Relaxed structures from a DFT study of WHOCl3 adsorbed on W(110)

They can include metastable forms and reference structures, such as a clean host or a free molecule. Learned potentials proposed many of the starting structures, and made any amorphous part.

A slab (Cl3HOW65), relaxed in rev-vdW-DF2 with the first 32 atoms held:
70
Lattice="10.9878 0 0 -3.6626 10.3594 0 0 0 25" pbc="T T F"
W 0 0 6
W 2.747 0 6
W 5.494 0 6
W 8.241 0 6
W -0.916 2.59 6
W 1.831 2.59 6
W 4.578 2.59 6
W 7.325 2.59 6
W -1.831 5.18 6
W 0.916 5.18 6
W 3.663 5.18 6
W 6.41 5.18 6
W -2.747 7.769 6
W 0 7.769 6
W 2.747 7.769 6
W 5.494 7.769 6
W 0.916 1.295 8.243
W 3.663 1.295 8.243
W 6.41 1.295 8.243
W 9.156 1.295 8.243
W 0 3.885 8.243
W 2.747 3.885 8.243
W 5.494 3.885 8.243
W 8.241 3.885 8.243
W -0.916 6.475 8.243
W 1.831 6.475 8.243
W 4.578 6.475 8.243
W 7.325 6.475 8.243
W -1.831 9.064 8.243
W 0.916 9.064 8.243
W 3.663 9.064 8.243
W 6.41 9.064 8.243
W 2.749 0.002 10.478
W 5.49 0.004 10.486
W 8.229 0 10.483
W -0.91 2.578 10.53
W 1.84 2.618 10.475
W 4.567 2.598 10.497
W 7.337 2.566 10.499
W -1.828 5.179 10.492
W 0.916 5.193 10.487
W 3.665 5.178 10.491
W 6.409 5.173 10.488
W -2.738 7.761 10.481
W -0.001 7.782 10.469
W 2.746 7.772 10.496
W 5.493 7.764 10.494
W 7.29 10.353 10.467
W 3.689 1.282 12.648
W 1.833 6.508 12.625
W -1.821 9.014 12.642
W 6.389 9.055 12.615
W 0.939 1.221 12.652
W 6.414 1.3 12.655
W 0.013 3.899 12.673
W 5.479 3.901 12.654
W 8.178 3.922 12.661
W -0.932 6.513 12.677
W 4.572 6.483 12.655
W 7.273 6.505 12.651
W 0.909 9.072 12.65
W 3.66 9.097 12.653
W 2.756 3.874 12.755
W 9.153 1.302 12.898
H 1.083 0.536 14.412
Cl -1.404 4.842 14.593
O 9.533 1.672 14.861
W 0.316 2.154 14.86
Cl 1.918 4.144 15.102
Cl 1.434 1.54 16.819

A slab (Cl3HOW65), relaxed in rev-vdW-DF2 with the first 32 atoms held:
70
Lattice="10.9878 0 0 -3.6626 10.3594 0 0 0 25" pbc="T T F"
W 0 0 6
W 2.747 0 6
W 5.494 0 6
W 8.241 0 6
W -0.916 2.59 6
W 1.831 2.59 6
W 4.578 2.59 6
W 7.325 2.59 6
W -1.831 5.18 6
W 0.916 5.18 6
W 3.663 5.18 6
W 6.41 5.18 6
W -2.747 7.769 6
W 0 7.769 6
W 2.747 7.769 6
W 5.494 7.769 6
W 0.916 1.295 8.243
W 3.663 1.295 8.243
W 6.41 1.295 8.243
W 9.156 1.295 8.243
W 0 3.885 8.243
W 2.747 3.885 8.243
W 5.494 3.885 8.243
W 8.241 3.885 8.243
W -0.916 6.475 8.243
W 1.831 6.475 8.243
W 4.578 6.475 8.243
W 7.325 6.475 8.243
W -1.831 9.064 8.243
W 0.916 9.064 8.243
W 3.663 9.064 8.243
W 6.41 9.064 8.243
W 5.505 7.802 10.448
W 0.003 0.005 10.495
W 5.499 0 10.498
W 8.231 0.017 10.479
W 1.82 2.577 10.467
W 4.566 2.597 10.499
W 7.304 2.601 10.505
W 10.064 2.592 10.492
W 0.923 5.175 10.492
W 3.661 5.18 10.502
W 6.411 5.179 10.483
W 9.155 5.178 10.489
W -2.74 7.763 10.488
W 0.015 7.758 10.501
W 2.759 7.772 10.503
W -0.914 10.352 10.486
W 0.902 1.293 12.642
W 3.644 1.279 12.645
W -0.025 3.874 12.637
W 4.684 6.474 12.616
W 0.842 9.093 12.641
W 6.415 9.074 12.62
W 6.4 1.265 12.654
W 9.132 1.285 12.655
W 2.718 3.847 12.686
W 8.227 3.884 12.653
W -0.914 6.47 12.652
W 7.342 6.481 12.651
W -1.84 9.06 12.667
W 3.639 9.062 12.714
W 5.472 3.882 12.803
W 1.804 6.441 12.823
O 3.411 7.435 13.974
H 2.776 3.911 14.587
W 3.739 5.438 14.781
Cl 5.398 3.774 15.306
Cl 1.413 6.155 15.34
Cl 4.645 6.576 16.599

A slab (Cl3HOW65), relaxed in rev-vdW-DF2 with the first 32 atoms held:
70
Lattice="10.9878 0 0 -3.6626 10.3594 0 0 0 25" pbc="T T F"
W 0 0 6
W 2.747 0 6
W 5.494 0 6
W 8.241 0 6
W -0.916 2.59 6
W 1.831 2.59 6
W 4.578 2.59 6
W 7.325 2.59 6
W -1.831 5.18 6
W 0.916 5.18 6
W 3.663 5.18 6
W 6.41 5.18 6
W -2.747 7.769 6
W 0 7.769 6
W 2.747 7.769 6
W 5.494 7.769 6
W 0.916 1.295 8.243
W 3.663 1.295 8.243
W 6.41 1.295 8.243
W 9.156 1.295 8.243
W 0 3.885 8.243
W 2.747 3.885 8.243
W 5.494 3.885 8.243
W 8.241 3.885 8.243
W -0.916 6.475 8.243
W 1.831 6.475 8.243
W 4.578 6.475 8.243
W 7.325 6.475 8.243
W -1.831 9.064 8.243
W 0.916 9.064 8.243
W 3.663 9.064 8.243
W 6.41 9.064 8.243
W 2.741 0.002 10.486
W 8.24 0.003 10.499
W 10.963 0.016 10.5
W -0.904 2.606 10.468
W 1.838 2.592 10.485
W 4.594 2.581 10.491
W 7.346 2.572 10.5
W -1.834 5.189 10.486
W 0.91 5.179 10.491
W 3.669 5.173 10.487
W 6.412 5.175 10.484
W 2.729 7.745 10.458
W -0.009 7.773 10.489
W 5.482 7.771 10.487
W 8.225 7.781 10.494
W 1.836 10.348 10.488
W 0.935 1.321 12.638
W 3.653 1.294 12.643
W 0.022 3.919 12.635
W 5.5 3.885 12.639
W 8.256 3.92 12.634
W 4.582 6.438 12.639
W 7.316 6.471 12.642
W -1.845 9.073 12.645
W 0.877 9.066 12.641
W 2.763 3.879 12.655
W -0.917 6.494 12.66
W 1.812 6.478 12.66
W 3.629 9.052 12.707
W 6.402 1.271 12.754
W 9.194 1.351 12.783
W 6.392 9.052 12.75
H 3.294 7.346 13.739
O 9.161 1.329 14.759
W 4.393 10.188 14.924
Cl 6.209 1.384 15.227
Cl 6.428 8.893 15.237
Cl 3.438 8.9 16.579

A slab (Cl3HOW65), relaxed in rev-vdW-DF2 with the first 32 atoms held:
70
Lattice="10.9878 0 0 -3.6626 10.3594 0 0 0 25" pbc="T T F"
W 0 0 6
W 2.747 0 6
W 5.494 0 6
W 8.241 0 6
W -0.916 2.59 6
W 1.831 2.59 6
W 4.578 2.59 6
W 7.325 2.59 6
W -1.831 5.18 6
W 0.916 5.18 6
W 3.663 5.18 6
W 6.41 5.18 6
W -2.747 7.769 6
W 0 7.769 6
W 2.747 7.769 6
W 5.494 7.769 6
W 0.916 1.295 8.243
W 3.663 1.295 8.243
W 6.41 1.295 8.243
W 9.156 1.295 8.243
W 0 3.885 8.243
W 2.747 3.885 8.243
W 5.494 3.885 8.243
W 8.241 3.885 8.243
W -0.916 6.475 8.243
W 1.831 6.475 8.243
W 4.578 6.475 8.243
W 7.325 6.475 8.243
W -1.831 9.064 8.243
W 0.916 9.064 8.243
W 3.663 9.064 8.243
W 6.41 9.064 8.243
W -2.719 7.797 10.445
W 2.742 0.006 10.499
W 10.976 0.004 10.479
W 1.816 2.591 10.504
W 4.558 2.569 10.474
W 7.319 2.594 10.502
W 10.057 2.583 10.484
W -1.831 5.184 10.507
W 0.918 5.18 10.506
W 3.662 5.183 10.477
W 6.401 5.17 10.486
W 0.023 7.763 10.493
W 2.771 7.758 10.489
W 5.513 7.77 10.485
W 1.834 10.358 10.495
W 4.576 10.352 10.481
W 6.417 1.241 12.643
W 9.166 1.294 12.639
W 7.359 6.546 12.649
W -1.82 9.061 12.622
W 0.912 9.069 12.647
W 3.709 1.237 12.674
W 0.886 1.319 12.7
W -0.089 3.892 12.688
W 2.767 3.853 12.658
W 5.436 3.866 12.655
W 1.863 6.435 12.703
W -0.939 6.532 12.682
W 3.668 9.046 12.65
W 6.412 9.1 12.656
W 8.204 3.849 12.761
W 4.57 6.471 12.751
O 6.849 3.684 14.356
Cl 2.418 2.166 14.603
Cl 0.329 5.587 14.615
H 4.733 6.349 14.623
W 6.364 5.512 14.673
Cl 6.649 6.635 16.644

A slab (Cl3HOW65), relaxed in rev-vdW-DF2 with the first 32 atoms held:
70
Lattice="10.9878 0 0 -3.6626 10.3594 0 0 0 25" pbc="T T F"
W 0 0 6
W 2.747 0 6
W 5.494 0 6
W 8.241 0 6
W -0.916 2.59 6
W 1.831 2.59 6
W 4.578 2.59 6
W 7.325 2.59 6
W -1.831 5.18 6
W 0.916 5.18 6
W 3.663 5.18 6
W 6.41 5.18 6
W -2.747 7.769 6
W 0 7.769 6
W 2.747 7.769 6
W 5.494 7.769 6
W 0.916 1.295 8.243
W 3.663 1.295 8.243
W 6.41 1.295 8.243
W 9.156 1.295 8.243
W 0 3.885 8.243
W 2.747 3.885 8.243
W 5.494 3.885 8.243
W 8.241 3.885 8.243
W -0.916 6.475 8.243
W 1.831 6.475 8.243
W 4.578 6.475 8.243
W 7.325 6.475 8.243
W -1.831 9.064 8.243
W 0.916 9.064 8.243
W 3.663 9.064 8.243
W 6.41 9.064 8.243
W 0.029 0.033 10.445
W 1.831 2.596 10.495
W 4.585 2.572 10.485
W 7.322 2.59 10.485
W 10.061 2.602 10.478
W 0.9 5.186 10.483
W 3.645 5.159 10.466
W 6.387 5.178 10.488
W 9.131 5.198 10.499
W -2.742 7.781 10.494
W -0.002 7.776 10.499
W 2.767 7.756 10.505
W 5.497 7.759 10.489
W 1.852 10.34 10.5
W 4.587 10.349 10.485
W -0.9 10.354 10.494
W 0.917 1.333 12.619
W 9.142 1.351 12.624
W 5.493 3.836 12.631
W 2.728 3.861 12.614
W 1.783 6.469 12.643
W 6.44 9.148 12.598
W 3.679 1.28 12.652
W 6.417 1.29 12.651
W -0.025 3.895 12.655
W 8.237 3.878 12.657
W 4.516 6.409 12.721
W -0.921 6.473 12.661
W -1.792 9.052 12.696
W 0.924 9.065 12.659
W 7.314 6.446 12.831
W 3.733 9.054 12.811
O 7.215 6.625 14.781
W 5.744 7.81 14.79
Cl -3.295 9.536 14.829
Cl 4.227 5.994 15.179
Cl 3.797 9.301 15.291
H 5.878 7.903 16.529
